Relaxed point defects in HgMgTe2 (I-42d)

Each is one defect in a periodic cell, named by the atoms that it adds and removes. Nearby atoms may have rearranged, and its site needn't be the most stable one. Unless it was free, the lattice is the bulk crystal's, which may come from another functional.

One Te vacancy (Hg12Mg12Te23, charge +2), relaxed in r2SCAN:
47
Lattice="3.2503 -9.7508 -6.547 3.2503 9.7508 -6.547 9.7508 -3.2503 6.547" pbc="T T T"
Hg 6.521 -3.332 -9.895
Mg 10.155 -0.425 -9.371
Hg 6.106 3.668 -9.379
Te 4.813 -4.886 -8.208
Te 8.061 -1.652 -8.161
Te 4.83 1.546 -8.166
Mg 6.913 -6.069 -6.964
Mg 6.526 0.027 -6.552
Hg 9.748 -3.28 -6.487
Hg 3.298 -3.113 -6.537
Mg 13.003 -0.009 -6.508
Mg 6.473 6.497 -6.514
Hg 9.732 3.213 -6.442
Te 14.56 -4.907 -4.889
Te 4.941 -1.563 -4.901
Te 11.396 -1.601 -4.917
Te 8.089 1.587 -4.889
Te 4.935 4.82 -4.929
Te 8.092 -4.897 -4.822
Hg 9.848 -6.543 -3.27
Mg 6.473 -3.215 -3.298
Mg 12.968 -3.218 -3.325
Hg 3.219 0.07 -3.342
Mg 6.532 3.22 -3.283
Hg 9.68 6.468 -3.348
Hg 9.761 -0.002 -3.219
Te 11.311 -11.309 -1.692
Te 11.391 -4.809 -1.662
Te 1.671 -1.709 -1.715
Te 8.115 -1.688 -1.655
Te 4.91 1.619 -1.658
Te 11.39 1.701 -1.658
Te 8.171 -8.12 -1.584
Te 4.934 -4.789 -1.57
Te 8.103 4.836 -1.634
Hg 12.582 6.078 -0.457
Mg 9.734 -3.269 -0.044
Hg 6.603 0.012 0.002
Hg 12.936 0.011 0.006
Mg 9.735 3.239 -0.023
Te 11.375 -8.096 1.567
Te 8.168 -4.86 1.625
Te 4.819 -1.589 1.569
Te 11.288 -1.635 1.597
Te 8.208 1.611 1.639
Mg 9.746 -6.516 3.2
Mg 9.767 -0.037 3.257

One Te vacancy (Hg12Mg12Te23, charge -2), relaxed in r2SCAN:
47
Lattice="3.2503 -9.7508 -6.547 3.2503 9.7508 -6.547 9.7508 -3.2503 6.547" pbc="T T T"
Hg 6.295 -3.127 -9.993
Hg 7.673 1.901 -9.89
Mg 9.684 0 -9.644
Te 4.769 -4.831 -8.272
Te 4.895 1.594 -8.292
Te 8.038 -1.666 -8.148
Mg 6.415 -6.49 -6.766
Hg 4.457 -8.434 -6.579
Mg 6.393 0.013 -6.583
Hg 3.285 3.174 -6.605
Hg 9.667 -3.333 -6.501
Mg 13.031 0.031 -6.461
Te 14.676 -4.626 -5.099
Te 4.873 -1.684 -4.96
Te 8.051 1.629 -4.966
Te 7.924 -5.007 -4.905
Te 11.354 -1.668 -4.89
Te 4.87 4.906 -4.925
Hg 9.712 -6.568 -3.253
Mg 13.026 -3.32 -3.285
Hg 3.148 -0.203 -3.263
Hg 9.709 0.023 -3.27
Mg 6.481 3.267 -3.341
Mg 6.378 -3.309 -3.241
Te 4.708 -4.922 -1.744
Te 4.85 1.656 -1.74
Te 11.307 -4.832 -1.64
Te 8.047 -1.69 -1.644
Te 11.351 1.686 -1.631
Te 8.087 4.824 -1.648
Te 11.393 -11.324 -1.527
Te 8.098 -8.156 -1.532
Te 1.477 -1.607 -1.532
Mg 3.193 -3.255 -0.102
Hg 6.428 -6.279 -0.021
Mg 9.698 -3.237 0.022
Hg 6.434 0.034 -0.003
Mg 9.818 3.36 0.038
Hg 12.754 -6.619 0.093
Te 4.69 -1.547 1.636
Te 8.167 1.659 1.59
Te 8.143 -4.832 1.721
Te 11.303 -1.63 1.653
Te 11.431 -8.323 1.829
Mg 9.83 -6.541 3.262
Mg 9.649 -0.028 3.281
Hg 6.465 -3.089 3.364

One Te vacancy (Hg12Mg12Te23, charge -1, atomic moments summing to 0.6 μB), relaxed in r2SCAN:
47
Lattice="3.2503 -9.7508 -6.547 3.2503 9.7508 -6.547 9.7508 -3.2503 6.547" pbc="T T T"
Hg 7.381 2.079 -10.058
Hg 6.318 -3.175 -9.966
Mg 9.652 0.019 -9.678
Te 4.92 1.565 -8.294
Te 4.762 -4.873 -8.24
Te 8.034 -1.638 -8.168
Mg 6.348 -6.54 -6.709
Mg 6.419 0.001 -6.554
Hg 3.314 3.249 -6.613
Hg 9.684 -3.313 -6.513
Mg 13.01 0.069 -6.462
Hg 4.167 -8.675 -6.4
Te 14.724 -4.645 -5.087
Te 4.881 -1.697 -4.958
Te 7.927 -5.007 -4.941
Te 11.37 -1.661 -4.901
Te 8.044 1.633 -4.927
Te 4.909 4.905 -4.916
Hg 9.705 -6.553 -3.274
Mg 6.408 -3.324 -3.256
Mg 13.035 -3.333 -3.317
Hg 3.187 -0.168 -3.295
Hg 9.72 0.01 -3.27
Mg 6.465 3.256 -3.284
Te 4.731 -4.957 -1.763
Te 11.326 -4.841 -1.661
Te 8.05 -1.688 -1.651
Te 4.805 1.647 -1.681
Te 8.064 -8.147 -1.572
Te 11.367 1.695 -1.646
Te 8.105 4.83 -1.636
Te 11.416 -11.264 -1.543
Te 1.544 -1.561 -1.502
Mg 3.25 -3.259 -0.075
Hg 6.418 -6.312 0.017
Mg 9.722 -3.232 -0.011
Hg 6.455 0.027 0.007
Mg 9.839 3.359 0.034
Hg 12.757 -6.603 0.091
Te 11.354 -1.63 1.603
Te 8.177 1.671 1.582
Te 8.17 -4.829 1.703
Te 4.727 -1.543 1.666
Te 11.432 -8.306 1.838
Mg 9.694 -0.018 3.22
Mg 9.837 -6.503 3.287
Hg 6.503 -3.138 3.366

One Mg vacancy (Hg12Mg11Te24, charge -2), relaxed in r2SCAN:
47
Lattice="3.2503 -9.7508 -6.547 3.2503 9.7508 -6.547 9.7508 -3.2503 6.547" pbc="T T T"
Hg 6.502 0.004 -13.031
Mg 9.698 -0.06 -9.778
Hg 6.68 -3.199 -9.737
Hg 6.348 3.179 -9.723
Te 4.883 -4.905 -8.192
Te 8.005 -1.433 -8.067
Te 5.012 1.413 -8.06
Hg 9.691 -3.134 -6.667
Hg 3.327 3.122 -6.67
Mg 6.501 -6.498 -6.562
Mg 12.977 0.006 -6.552
Mg 6.507 6.462 -6.561
Hg 3.37 -3.174 -6.405
Hg 9.613 3.184 -6.421
Te 7.912 1.469 -5.059
Te 5.085 -1.474 -5.044
Te 4.929 -8.102 -4.884
Te 14.586 -4.893 -4.871
Te 8.084 -4.849 -4.937
Te 11.42 -1.617 -4.896
Te 4.916 4.843 -4.931
Hg 3.332 -0.154 -3.355
Hg 9.672 0.155 -3.367
Mg 6.561 3.185 -3.351
Mg 6.432 -3.204 -3.341
Mg 12.994 3.243 -3.274
Hg 9.752 6.483 -3.266
Hg 9.719 -6.464 -3.242
Mg 13.045 -3.177 -3.233
Te 4.878 -4.833 -1.674
Te 8.13 -1.676 -1.676
Te 4.865 1.673 -1.67
Te 11.387 -11.32 -1.635
Te 8.09 -8.166 -1.631
Te 11.41 -4.831 -1.628
Te 1.616 -1.676 -1.627
Te 11.38 1.663 -1.626
Te 8.109 4.806 -1.644
Mg 9.76 -3.239 -0.026
Hg 6.501 -0.001 -0.044
Mg 9.765 3.263 0.009
Te 11.331 -8.117 1.623
Te 8.171 -4.884 1.615
Te 4.816 -1.628 1.636
Te 11.339 -1.646 1.645
Te 8.161 1.633 1.64
Mg 9.777 0.007 3.262

One Mg vacancy (Hg12Mg11Te24, charge -1, atomic moments summing to 0.6 μB), relaxed in r2SCAN:
47
Lattice="3.2503 -9.7508 -6.547 3.2503 9.7508 -6.547 9.7508 -3.2503 6.547" pbc="T T T"
Hg 6.515 0.011 -13.058
Hg 6.581 -3.236 -9.754
Mg 9.721 0.007 -9.803
Hg 6.396 3.216 -9.743
Te 4.865 -4.917 -8.185
Te 8.046 -1.495 -8.13
Te 5.003 1.448 -8.103
Mg 6.51 -6.498 -6.571
Hg 3.3 3.127 -6.596
Mg 6.505 6.474 -6.561
Hg 9.715 -3.17 -6.546
Hg 3.374 -3.169 -6.39
Hg 9.623 3.19 -6.425
Te 5.102 -1.456 -5.081
Te 7.906 1.469 -5.083
Te 4.92 -8.088 -4.9
Te 8.067 -4.854 -4.916
Te 14.59 -4.89 -4.895
Te 11.422 -1.589 -4.881
Te 4.922 4.84 -4.916
Mg 6.419 -3.181 -3.338
Hg 3.348 -0.167 -3.346
Hg 9.642 0.162 -3.349
Mg 6.559 3.17 -3.325
Hg 9.74 -6.467 -3.235
Mg 13.031 -3.22 -3.245
Te 4.884 -4.824 -1.663
Te 8.122 -1.669 -1.676
Te 4.863 1.657 -1.67
Te 11.389 -11.323 -1.64
Te 8.096 -8.152 -1.623
Te 11.413 -4.839 -1.62
Te 1.623 -1.678 -1.636
Te 11.384 1.646 -1.63
Te 8.103 4.831 -1.641
Mg 9.738 -9.743 -0.018
Mg 9.75 -3.247 -0.037
Hg 6.498 -0.008 -0.032
Mg 9.755 3.252 0.014
Te 11.338 -8.122 1.622
Te 8.169 -4.886 1.619
Te 11.34 -1.668 1.646
Te 4.808 -1.627 1.646
Te 8.154 1.63 1.637
Mg 9.752 -6.509 3.267
Hg 6.513 -3.255 3.269
Mg 9.77 0.002 3.253

One Hg vacancy (Hg11Mg12Te24, charge -2), relaxed in r2SCAN:
47
Lattice="3.2503 -9.7508 -6.547 3.2503 9.7508 -6.547 9.7508 -3.2503 6.547" pbc="T T T"
Hg 6.316 -3.17 -9.907
Te 4.884 -4.962 -8.19
Te 8.119 -1.587 -8.225
Te 4.879 1.581 -8.214
Hg 9.771 -3.235 -6.58
Mg 6.504 -0.005 -6.585
Mg 6.457 -6.573 -6.479
Hg 3.257 -3.317 -6.53
Hg 3.268 3.24 -6.528
Te 4.815 -8.286 -5.085
Te 14.686 -4.731 -5.059
Te 8.08 -4.878 -4.921
Te 4.923 -1.617 -4.919
Te 11.447 -1.625 -4.911
Te 8.08 1.618 -4.916
Te 4.917 4.899 -4.894
Mg 6.433 -9.684 -3.358
Hg 3.416 -6.614 -3.388
Hg 9.756 -6.507 -3.256
Mg 13.068 -3.332 -3.333
Mg 6.5 -3.25 -3.282
Hg 9.792 0.008 -3.254
Mg 6.497 3.261 -3.277
Hg 3.138 -0.157 -3.169
Te 4.849 1.674 -1.668
Te 8.153 4.823 -1.656
Te 8.108 -8.197 -1.645
Te 4.874 -4.836 -1.647
Te 11.397 -4.824 -1.63
Te 8.122 -1.67 -1.626
Te 11.391 1.702 -1.621
Te 11.52 -11.434 -1.481
Te 1.482 -1.585 -1.485
Mg 9.816 -9.798 -0.078
Mg 3.183 -3.227 -0.085
Hg 6.542 -6.462 0.024
Mg 9.76 -3.251 0.018
Hg 6.441 0.02 0.018
Mg 9.8 3.318 0.075
Te 4.797 -1.65 1.629
Te 8.183 1.62 1.636
Te 11.322 -8.161 1.659
Te 8.183 -4.849 1.684
Te 11.331 -1.632 1.664
Mg 9.846 -6.454 3.318
Mg 9.666 -0.065 3.335
Hg 6.573 -3.061 3.383

One interstitial Te atom (Hg12Mg12Te25, charge -2), loosely relaxed in r2SCAN:
49
Lattice="3.2503 -9.7508 -6.547 3.2503 9.7508 -6.547 9.7508 -3.2503 6.547" pbc="T T T"
Te 7.998 -1.581 -8.401
Te 4.981 -4.825 -8.261
Te 4.759 1.674 -8.252
Mg 6.204 -0.174 -6.814
Mg 6.608 -6.455 -6.679
Hg 9.564 -3.143 -6.681
Hg 3.286 -3.346 -6.502
Hg 16.065 -3.16 -6.476
Hg 9.662 3.242 -6.506
Mg 6.147 6.318 -6.398
Hg 3.958 3.05 -5.964
Te 8.045 1.215 -5.331
Te 11.365 -1.585 -5.07
Te 4.97 -8.029 -5.006
Te 8.053 -4.83 -4.914
Te 4.849 -1.624 -4.86
Te 14.427 -4.445 -4.633
Te 5.856 4.407 -4.404
Hg 3.593 6.359 -3.68
Hg 9.489 -0.407 -3.44
Mg 6.478 -9.691 -3.329
Hg 3.295 -6.465 -3.317
Hg 9.787 -6.488 -3.332
Mg 6.412 -3.296 -3.256
Mg 12.682 -3.029 -3.178
Hg 9.666 6.523 -3.195
Mg 12.75 3.257 -3.104
Hg 3.246 0.067 -3.03
Mg 7.614 2.783 -3.038
Te 10.346 2.021 -2.317
Te 11.38 -11.188 -1.713
Te 8.103 -8.111 -1.695
Te 5.14 1.743 -1.688
Te 4.753 -4.784 -1.577
Te 11.33 -4.843 -1.567
Te 1.552 -1.593 -1.578
Te 8.001 -1.779 -1.534
Te 8.212 4.981 -1.343
Mg 9.747 -9.65 -0.042
Mg 9.775 -3.22 0.07
Hg 6.351 0.017 0.138
Mg 9.984 3.404 0.213
Te 12.622 2.384 0.268
Te 8.105 -4.805 1.626
Te 4.697 -1.702 1.631
Te 8.224 1.657 1.617
Te 11.213 -8.063 1.733
Te 11.427 -1.625 1.677
Mg 9.86 0.077 3.241

One interstitial Te atom (Hg12Mg12Te25, charge -1, atomic moments summing to 0.6 μB), relaxed in r2SCAN:
49
Lattice="3.2503 -9.7508 -6.547 3.2503 9.7508 -6.547 9.7508 -3.2503 6.547" pbc="T T T"
Hg 6.558 -3.387 -10.329
Mg 9.729 0.043 -9.779
Te 7.979 -1.59 -8.374
Te 4.948 -4.83 -8.229
Te 4.854 1.617 -8.208
Hg 9.555 -3.133 -6.696
Mg 6.383 -0.11 -6.698
Mg 6.548 -6.438 -6.606
Hg 3.273 -3.321 -6.494
Mg 6.466 6.431 -6.454
Hg 3.705 2.955 -6.075
Te 8.053 1.442 -5.145
Te 11.431 -1.682 -5.039
Te 4.979 -8.039 -4.918
Te 8.089 -4.837 -4.912
Te 4.914 -1.627 -4.879
Te 14.483 -4.524 -4.736
Te 5.512 4.599 -4.6
Hg 9.529 -0.445 -3.505
Hg 3.282 -6.452 -3.281
Hg 9.76 -6.498 -3.299
Mg 6.47 -3.287 -3.267
Mg 12.813 -3.106 -3.136
Hg 3.303 -0.061 -3.086
Mg 12.845 3.226 -3.051
Mg 7.112 2.968 -3.026
Te 10.389 2.002 -2.404
Te 11.404 -11.218 -1.641
Te 8.132 -8.134 -1.623
Te 11.349 -4.855 -1.573
Te 4.87 -4.817 -1.596
Te 8.036 -1.751 -1.55
Te 5.006 1.715 -1.629
Te 1.62 -1.645 -1.53
Te 8.166 4.999 -1.464
Te 12.301 2.212 -0.134
Mg 9.77 -9.677 0.027
Mg 9.795 -3.216 0.035
Hg 12.961 -12.9 0.055
Hg 6.54 -6.45 0.076
Hg 6.449 0.032 0.103
Mg 9.801 3.443 0.179
Te 8.215 -4.793 1.673
Te 4.796 -1.617 1.689
Te 8.219 1.652 1.652
Te 11.252 -8.066 1.762
Te 11.385 -1.698 1.762
Hg 6.518 -3.205 3.319
Mg 9.838 0.063 3.292

One interstitial Mg atom (Hg12Mg13Te24, charge +2), relaxed in r2SCAN:
49
Lattice="3.2503 -9.7508 -6.547 3.2503 9.7508 -6.547 9.7508 -3.2503 6.547" pbc="T T T"
Hg 6.507 -0.001 -13.049
Hg 6.517 -3.269 -9.848
Hg 6.462 3.245 -9.816
Te 4.839 -4.87 -8.211
Te 8.113 -1.582 -8.214
Te 4.882 1.556 -8.192
Mg 6.348 -6.485 -6.563
Hg 9.788 -3.089 -6.568
Mg 6.517 0.008 -6.571
Hg 3.318 3.242 -6.566
Mg 9.745 -6.495 -6.509
Mg 12.984 0.018 -6.521
Hg 9.706 3.252 -6.541
Te 4.9 -8.122 -4.889
Te 8.086 -4.897 -4.928
Te 14.598 -4.879 -4.896
Te 4.957 -1.632 -4.93
Te 11.438 -1.615 -4.874
Te 8.081 1.606 -4.917
Te 4.931 4.883 -4.926
Hg 3.04 -0.202 -3.487
Mg 6.48 -9.735 -3.277
Mg 13.021 -3.258 -3.283
Hg 9.765 0.042 -3.279
Mg 6.502 3.246 -3.35
Mg 6.469 -3.222 -3.229
Mg 13.028 3.246 -3.244
Hg 9.744 -6.477 -3.033
Te 4.883 -4.852 -1.664
Te 8.158 -1.675 -1.658
Te 11.378 -11.313 -1.586
Te 8.086 -8.197 -1.608
Te 11.407 -4.781 -1.595
Te 1.623 -1.672 -1.592
Te 11.424 1.637 -1.645
Te 4.85 1.702 -1.618
Te 8.148 4.796 -1.62
Hg 12.976 -6.515 0.037
Mg 3.276 -3.294 -0.031
Mg 9.741 -3.24 0.026
Hg 6.472 -0.152 -0.024
Mg 9.892 3.23 -0.013
Te 11.32 -8.122 1.648
Te 8.191 -4.924 1.627
Te 11.315 -1.569 1.622
Te 8.149 1.653 1.63
Te 4.786 -1.645 1.652
Hg 6.734 -3.064 3.078
Mg 9.763 -0.023 3.333

One interstitial Hg atom (Hg13Mg12Te24, charge +2), loosely relaxed in r2SCAN:
49
Lattice="3.2503 -9.7508 -6.547 3.2503 9.7508 -6.547 9.7508 -3.2503 6.547" pbc="T T T"
Hg 6.425 -3.013 -9.571
Te 5.067 1.521 -8.388
Te 4.848 -4.838 -8.14
Te 8.203 -1.468 -8.1
Hg 3.255 -9.645 -6.517
Mg 6.465 -6.433 -6.516
Hg 9.72 -3.282 -6.524
Mg 6.524 0.006 -6.496
Hg 9.79 3.19 -6.528
Hg 3.304 4.808 -6.516
Te 14.629 -4.905 -4.978
Te 11.502 -1.674 -4.978
Te 4.876 -8.028 -4.866
Te 8.041 -4.822 -4.882
Te 4.887 -1.59 -4.899
Te 8.124 1.59 -4.877
Te 5.121 5.132 -4.624
Hg 3.373 -6.11 -3.419
Mg 13.04 -3.326 -3.358
Hg 9.623 -0.355 -3.439
Mg 6.488 -9.639 -3.262
Hg 9.731 -6.405 -3.261
Mg 6.469 -3.205 -3.252
Mg 6.547 3.132 -3.224
Hg 3.309 -0.162 -3.065
Te 11.171 1.746 -1.837
Te 11.423 -11.269 -1.665
Te 8.062 4.913 -1.707
Te 8.163 -8.123 -1.647
Te 11.361 -4.722 -1.638
Te 8.032 -1.625 -1.567
Te 4.805 1.723 -1.615
Te 4.916 -4.777 -1.545
Te 1.566 -1.727 -1.527
Mg 9.683 3.379 -0.084
Mg 9.771 -9.726 -0.048
Hg 12.93 -6.418 0.003
Mg 9.603 -3.299 -0.013
Hg 12.895 -1.49 -0.025
Hg 6.501 0.183 0.049
Mg 3.374 -3.128 0.064
Te 11.233 -8.021 1.61
Te 8.186 1.785 1.622
Te 8.04 -4.824 1.652
Te 4.86 -1.45 1.663
Te 11.108 -1.832 1.883
Mg 9.685 -6.369 3.23
Hg 6.456 -3.113 3.29
Mg 9.699 0.196 3.284

Te in place of one Mg atom (Hg12Mg11Te25, charge +2), relaxed in r2SCAN:
48
Lattice="3.2503 -9.7508 -6.547 3.2503 9.7508 -6.547 9.7508 -3.2503 6.547" pbc="T T T"
Hg 6.429 -3.287 -9.876
Te 4.891 -4.946 -8.193
Te 8.28 -1.738 -8.227
Te 4.776 1.762 -8.22
Te 6.499 -0.018 -6.562
Mg 6.509 -6.507 -6.544
Hg 9.891 -3.432 -6.421
Te 4.918 -8.147 -4.937
Te 8.073 -4.906 -4.887
Te 14.583 -4.878 -4.933
Te 11.462 -1.634 -4.916
Te 8.231 1.667 -4.859
Te 4.936 4.893 -4.917
Te 4.752 -1.673 -4.826
Hg 3.356 -6.447 -3.359
Mg 6.527 -9.696 -3.301
Hg 9.784 -6.517 -3.274
Mg 6.542 -3.252 -3.278
Mg 13.017 -3.287 -3.288
Mg 6.445 3.236 -3.281
Hg 9.819 -0.177 -3.156
Hg 3.131 0.147 -3.132
Te 4.873 -4.792 -1.656
Te 11.367 -4.806 -1.651
Te 11.35 1.698 -1.686
Te 8.139 4.783 -1.698
Te 11.388 -11.33 -1.638
Te 8.158 -8.185 -1.648
Te 1.603 -1.698 -1.65
Te 8.079 -1.685 -1.591
Te 4.9 1.669 -1.604
Hg 12.911 -6.589 -0.127
Hg 6.618 -6.397 -0.138
Mg 9.777 -9.758 -0.014
Mg 9.721 -3.286 -0.005
Mg 3.252 -3.227 -0.011
Mg 9.738 3.245 -0.016
Hg 6.483 -0.003 0.083
Hg 12.843 0.153 0.138
Te 11.327 -8.132 1.638
Te 11.281 -1.637 1.624
Te 8.181 1.632 1.63
Te 8.146 -4.863 1.66
Te 4.806 -1.637 1.66
Mg 9.748 -6.495 3.236
Hg 6.499 -3.208 3.299
Mg 9.732 0.003 3.265
Hg 9.74 -3.263 6.519

Te in place of one Mg atom (Hg12Mg11Te25, charge +1, atomic moments summing to 0.6 μB), loosely relaxed in r2SCAN:
48
Lattice="3.2503 -9.7508 -6.547 3.2503 9.7508 -6.547 9.7508 -3.2503 6.547" pbc="T T T"
Hg 6.536 -3.282 -9.836
Te 8.38 -1.775 -8.259
Te 4.716 1.829 -8.28
Te 4.892 -4.911 -8.184
Te 6.12 -0.383 -6.915
Mg 12.986 -0.036 -6.569
Mg 6.504 -6.495 -6.55
Hg 16.229 -3.264 -6.53
Hg 9.936 -3.434 -6.409
Te 8.099 1.617 -4.958
Te 4.923 -8.128 -4.925
Te 8.082 -4.903 -4.892
Te 14.605 -4.891 -4.876
Te 11.43 -1.615 -4.889
Te 4.979 4.879 -4.916
Te 4.686 -1.75 -4.729
Mg 6.554 -9.685 -3.302
Hg 9.771 -6.523 -3.257
Hg 3.368 -6.405 -3.324
Mg 6.572 -3.25 -3.251
Mg 13.006 -3.256 -3.289
Hg 9.71 0.022 -3.293
Mg 6.53 3.217 -3.298
Hg 3.15 0.17 -3.12
Te 11.348 1.72 -1.68
Te 8.187 4.786 -1.683
Te 11.401 -11.32 -1.627
Te 8.141 -8.161 -1.618
Te 4.924 -4.798 -1.621
Te 11.394 -4.823 -1.645
Te 1.613 -1.673 -1.617
Te 8.14 -1.647 -1.628
Te 4.926 1.7 -1.601
Hg 12.886 -6.613 -0.045
Hg 6.54 -6.48 0.033
Mg 9.76 -3.252 -0.031
Mg 3.276 -3.229 -0.016
Hg 6.508 -0.024 0.046
Mg 9.77 3.254 0.016
Hg 12.864 0.193 0.127
Te 8.193 -4.839 1.636
Te 11.3 -1.609 1.63
Te 8.181 1.634 1.633
Te 11.272 -8.169 1.655
Te 4.834 -1.632 1.655
Mg 9.755 -6.467 3.259
Hg 6.538 -3.218 3.286
Mg 9.745 0.023 3.279

Mg in place of one Te atom (Hg12Mg13Te23, charge +2), relaxed in r2SCAN:
48
Lattice="3.2503 -9.7508 -6.547 3.2503 9.7508 -6.547 9.7508 -3.2503 6.547" pbc="T T T"
Hg 6.436 -3.397 -9.936
Mg 6.536 0.022 -9.887
Mg 10.283 -0.515 -9.469
Te 4.782 -4.859 -8.184
Te 8.065 -1.572 -8.219
Te 4.863 1.577 -8.235
Mg 6.865 -6.091 -6.939
Mg 6.447 0.073 -6.473
Hg 10.087 -3.499 -6.232
Hg 3.355 -9.022 -6.148
Te 4.991 4.899 -4.971
Te 14.548 -4.804 -4.925
Te 4.922 -1.59 -4.858
Te 11.479 -1.512 -4.901
Te 8.11 1.677 -4.945
Te 8.095 -4.872 -4.837
Hg 3.271 -6.977 -4.067
Hg 9.804 -6.632 -3.278
Hg 9.658 -0.014 -3.292
Mg 6.505 3.222 -3.303
Mg 6.415 -3.285 -3.227
Mg 12.876 -3.259 -3.213
Hg 3.168 -0.118 -3.183
Te 4.671 -5.034 -1.948
Te 8.084 -1.681 -1.659
Te 4.895 1.646 -1.673
Te 11.378 1.681 -1.713
Te 8.15 4.879 -1.725
Te 11.365 -11.236 -1.635
Te 8.051 -8.104 -1.643
Te 11.286 -4.849 -1.641
Te 1.493 -1.426 -1.362
Mg 3.26 -3.282 -0.218
Hg 6.321 -6.281 -0.08
Mg 9.762 3.272 -0.121
Mg 9.766 -9.579 -0.03
Mg 9.715 -3.226 -0.02
Hg 6.582 0.068 0.004
Hg 12.956 -6.35 0.056
Hg 12.793 0.194 0.181
Te 4.914 -1.725 1.483
Te 8.226 -4.955 1.593
Te 11.352 -1.686 1.642
Te 8.26 1.661 1.59
Te 11.369 -8.059 1.673
Hg 6.672 -3.262 3.193
Mg 9.778 -0.024 3.228
Mg 9.848 -6.381 3.412

Mg in place of one Te atom (Hg12Mg13Te23, charge +4), relaxed in r2SCAN:
48
Lattice="3.2503 -9.7508 -6.547 3.2503 9.7508 -6.547 9.7508 -3.2503 6.547" pbc="T T T"
Hg 6.492 -3.541 -9.905
Mg 6.352 -0.249 -9.719
Hg 6.19 3.758 -9.417
Mg 10.317 -0.508 -9.268
Te 4.881 1.534 -8.267
Te 4.772 -4.877 -8.185
Te 8.073 -1.645 -8.167
Mg 6.871 -6.074 -6.933
Hg 3.312 -3.017 -6.546
Mg 6.547 0.072 -6.446
Hg 9.814 3.23 -6.43
Hg 10.017 -3.594 -6.233
Te 14.577 -4.842 -4.989
Te 11.335 -1.506 -4.956
Te 4.972 4.842 -5.013
Te 4.965 -1.547 -4.886
Te 8.097 1.683 -4.886
Te 8.065 -4.923 -4.786
Mg 12.81 -3.181 -3.378
Hg 9.856 -6.586 -3.268
Mg 6.481 -3.191 -3.277
Hg 3.316 0.124 -3.316
Mg 6.486 3.247 -3.28
Hg 9.62 -0.006 -3.226
Te 1.736 -1.69 -1.757
Te 11.383 1.728 -1.792
Te 8.13 4.919 -1.756
Te 11.301 -11.251 -1.735
Te 11.376 -4.811 -1.69
Te 8.212 -8.107 -1.561
Te 8.095 -1.67 -1.621
Te 4.93 1.665 -1.623
Te 4.993 -4.799 -1.545
Hg 12.659 6.163 -0.656
Mg 9.688 3.234 -0.207
Mg 9.748 -3.257 -0.08
Mg 9.804 -9.723 0.047
Mg 3.287 -3.208 -0.01
Hg 6.653 0.089 0.022
Hg 12.622 0.298 0.202
Te 11.439 -8.073 1.534
Te 4.816 -1.503 1.528
Te 8.219 -4.831 1.621
Te 11.316 -1.67 1.602
Te 8.283 1.69 1.606
Hg 6.489 -3.175 3.059
Mg 9.829 -6.484 3.152
Mg 9.783 -0.021 3.209

Mg in place of one Te atom (Hg12Mg13Te23, charge -2), relaxed in r2SCAN:
48
Lattice="3.2503 -9.7508 -6.547 3.2503 9.7508 -6.547 9.7508 -3.2503 6.547" pbc="T T T"
Mg 6.627 0.475 -10.273
Hg 6.316 -3.238 -9.878
Mg 9.67 0.058 -9.793
Te 4.877 1.575 -8.264
Te 4.78 -4.908 -8.21
Te 8.056 -1.576 -8.217
Mg 6.293 -6.619 -6.59
Mg 6.411 0.019 -6.562
Hg 4.307 -8.746 -6.442
Hg 9.638 -3.223 -6.376
Te 7.923 -4.962 -4.952
Te 4.906 -1.688 -4.953
Te 8.04 1.645 -4.951
Te 14.527 -4.716 -4.938
Te 11.465 -1.588 -4.853
Te 4.864 4.911 -4.936
Hg 5.408 -7.136 -3.925
Hg 9.6 -6.561 -3.277
Hg 9.73 0.033 -3.31
Mg 6.468 3.276 -3.313
Mg 6.406 -3.314 -3.22
Hg 3.224 -0.172 -3.236
Mg 12.881 -3.314 -3.147
Te 4.721 -4.902 -1.705
Te 8.088 -1.673 -1.663
Te 4.821 1.689 -1.687
Te 11.332 1.75 -1.66
Te 8.037 4.892 -1.666
Te 11.397 -11.341 -1.58
Te 11.245 -4.91 -1.581
Te 1.499 -1.665 -1.619
Te 8.087 -8.215 -1.531
Mg 3.193 -3.228 -0.096
Hg 6.451 -6.313 -0.031
Mg 9.685 -3.246 0.026
Hg 6.474 0.046 -0.03
Hg 12.901 0.032 -0.013
Mg 9.707 3.37 -0.044
Mg 9.847 -9.716 0.051
Hg 12.804 -6.64 0.128
Te 4.725 -1.545 1.596
Te 8.155 1.684 1.599
Te 8.148 -4.855 1.707
Te 11.312 -1.65 1.653
Te 11.487 -8.377 1.831
Mg 9.857 -6.577 3.186
Hg 6.46 -3.106 3.344
Mg 9.656 -0.023 3.263

Mg in place of one Te atom (Hg12Mg13Te23, charge +3, atomic moments summing to 0.5 μB), relaxed in r2SCAN:
48
Lattice="3.2503 -9.7508 -6.547 3.2503 9.7508 -6.547 9.7508 -3.2503 6.547" pbc="T T T"
Mg 6.497 -0.053 -10.124
Hg 6.377 -3.531 -9.921
Hg 6.15 3.783 -9.457
Mg 10.262 -0.436 -9.393
Te 4.902 1.509 -8.373
Te 8.026 -1.602 -8.338
Te 4.767 -4.953 -8.141
Mg 6.893 -6.139 -6.94
Mg 6.526 0.037 -6.589
Hg 3.298 -3.088 -6.521
Hg 3.358 -9.62 -6.388
Hg 9.774 3.258 -6.423
Hg 9.992 -3.541 -6.319
Te 11.388 -1.545 -4.989
Te 8.077 1.617 -4.952
Te 4.952 4.874 -5.01
Te 14.405 -5.008 -4.902
Te 4.962 -1.543 -4.928
Te 8.083 -4.916 -4.828
Mg 12.801 -3.267 -3.352
Mg 6.477 3.213 -3.359
Hg 9.869 -6.595 -3.28
Mg 6.479 -3.194 -3.322
Hg 3.242 -0.019 -3.263
Hg 9.658 -0.049 -3.296
Te 11.367 1.676 -1.796
Te 8.097 4.88 -1.797
Te 8.105 -1.682 -1.661
Te 4.939 1.627 -1.686
Te 11.426 -11.326 -1.586
Te 8.173 -8.094 -1.59
Te 4.97 -4.783 -1.581
Te 11.34 -4.838 -1.637
Te 1.627 -1.59 -1.583
Mg 9.679 3.22 -0.235
Mg 9.731 -3.242 -0.053
Mg 9.813 -9.708 -0.019
Mg 3.286 -3.171 -0.029
Hg 6.647 0.078 -0.008
Hg 12.683 0.252 0.178
Te 4.909 -1.568 1.548
Te 11.321 -7.998 1.582
Te 8.193 -4.82 1.633
Te 11.337 -1.683 1.613
Te 8.283 1.651 1.6
Hg 6.584 -3.154 3.226
Mg 9.753 -0.072 3.24
Mg 9.779 -6.382 3.273
